Relaxed crystal structures

RbAg2PS4 (I-42m), relaxed in r2SCAN+rVV10:
{"group": "I-42m", "cell": {"a": 6.654, "c": 8.225}, "sites": [["Rb", "2a", 0, 0, 0], ["Ag", "4d", 0, 0.5, 0.25], ["P", "2b", 0, 0, 0.5], ["S", "8i", 0.1805, 0.1805, 0.3598]]}

Rb2S3 (Cmc21), relaxed in r2SCAN+rVV10:
{"group": "Cmc2_1", "cell": {"a": 7.449, "b": 10.379, "c": 7.623}, "sites": [["Rb", "4a", 0, 0.1042, 0.385], ["Rb", "4a", 0, 0.4271, 0.1601], ["S", "4a", 0, 0.2055, 0.8467], ["S", "8b", 0.2248, 0.162, 0.0002]]}

RbTl2BS3 (P21/m), relaxed in r2SCAN+rVV10:
{"group": "P2_1/m", "cell": {"a": 5.572, "b": 9.649, "c": 6.745, "beta": 96.1}, "sites": [["Rb", "2e", 0.2963, 0.25, 0.9505], ["Tl", "4f", 0.7581, 0.0463, 0.6554], ["B", "2e", 0.8988, 0.25, 0.2691], ["S", "2e", 0.1656, 0.25, 0.4541], ["S", "4f", 0.7763, 0.0851, 0.1773]]}

RbTl2BS3 (P21), relaxed in r2SCAN+rVV10:
{"group": "P2_1", "cell": {"a": 5.491, "b": 10.002, "c": 6.7, "beta": 99.21}, "sites": [["Tl", "2a", 0.3138, 0.235, 0.9952], ["Tl", "2a", 0.8076, 0.0475, 0.6934], ["Rb", "2a", 0.7302, 0.4257, 0.6589], ["B", "2a", 0.8874, 0.2485, 0.2612], ["S", "2a", 0.1798, 0.2578, 0.434], ["S", "2a", 0.7446, 0.0882, 0.1892], ["S", "2a", 0.737, 0.4033, 0.1592]]}

RbTl2BSe3 (P21), relaxed in r2SCAN+rVV10:
{"group": "P2_1", "cell": {"a": 5.623, "b": 10.431, "c": 6.895, "beta": 99.33}, "sites": [["Tl", "2a", 0.2968, 0.235, 0.9992], ["Tl", "2a", 0.803, 0.0445, 0.6779], ["Rb", "2a", 0.7326, 0.4202, 0.6648], ["B", "2a", 0.8863, 0.2469, 0.2632], ["Se", "2a", 0.1875, 0.2511, 0.4517], ["Se", "2a", 0.7401, 0.0836, 0.1709], ["Se", "2a", 0.7285, 0.4074, 0.1635]]}

RbTl2BSe3 (P21/c), relaxed in r2SCAN+rVV10:
{"group": "P2_1/c", "cell": {"a": 5.641, "b": 10.434, "c": 13.788, "beta": 99.33}, "sites": [["Tl", "4e", 0.2983, 0.2462, 0.5007], ["Tl", "4e", 0.803, 0.0554, 0.336], ["Rb", "4e", 0.7337, 0.4309, 0.3346], ["B", "4e", 0.8866, 0.2569, 0.132], ["Se", "4e", 0.1866, 0.2603, 0.2268], ["Se", "4e", 0.7378, 0.0941, 0.0866], ["Se", "4e", 0.7332, 0.4177, 0.0813]]}

Rb2TlSbSe3 (P213), relaxed in r2SCAN+rVV10:
{"group": "P2_13", "cell": {"a": 9.886}, "sites": [["Tl", "4a", 0.0583, 0.0583, 0.0583], ["Rb", "4a", 0.5684, 0.5684, 0.5684], ["Rb", "4a", 0.8156, 0.8156, 0.8156], ["Sb", "4a", 0.2863, 0.2863, 0.2863], ["Se", "12b", 0.0374, 0.264, 0.3604]]}

RbTl2BSe3 (P-1), relaxed in r2SCAN+rVV10:
{"group": "P-1", "cell": {"a": 5.614, "b": 10.459, "c": 6.912, "alpha": 92.02, "beta": 99.43, "gamma": 89.48}, "sites": [["Tl", "2i", 0.2986, 0.2405, 0.9997], ["Tl", "2i", 0.7743, 0.0438, 0.666], ["Rb", "2i", 0.7495, 0.4206, 0.6767], ["B", "2i", 0.8879, 0.2465, 0.2669], ["Se", "2i", 0.1924, 0.2444, 0.4527], ["Se", "2i", 0.7353, 0.0822, 0.1757], ["Se", "2i", 0.7354, 0.4055, 0.1695]]}

Rb2AgVS4 (Fddd), relaxed in r2SCAN+rVV10:
{"group": "Fddd", "origin": 2, "cell": {"a": 5.782, "b": 13.263, "c": 22.899}, "sites": [["V", "8a", 0.125, 0.125, 0.125], ["Ag", "8b", 0.125, 0.125, 0.625], ["Rb", "16g", 0.125, 0.125, 0.944], ["S", "32h", 0.3297, 0.2227, 0.1809]]}

RbTl2BSe3 (P21/m), relaxed in r2SCAN+rVV10:
{"group": "P2_1/m", "cell": {"a": 5.663, "b": 10.118, "c": 6.98, "beta": 95.51}, "sites": [["Rb", "2e", 0.2825, 0.25, 0.9544], ["Tl", "4f", 0.7563, 0.0464, 0.6526], ["B", "2e", 0.895, 0.25, 0.2709], ["Se", "2e", 0.1749, 0.25, 0.4613], ["Se", "4f", 0.7671, 0.0817, 0.1732]]}

RbTl2BSe3 (P213), relaxed in r2SCAN+rVV10:
{"group": "P2_13", "cell": {"a": 9.466}, "sites": [["Tl", "4a", 0.0439, 0.0439, 0.0439], ["Tl", "4a", 0.5748, 0.5748, 0.5748], ["Rb", "4a", 0.7897, 0.7897, 0.7897], ["B", "4a", 0.2389, 0.2389, 0.2389], ["Se", "12b", 0.0831, 0.2471, 0.3758]]}
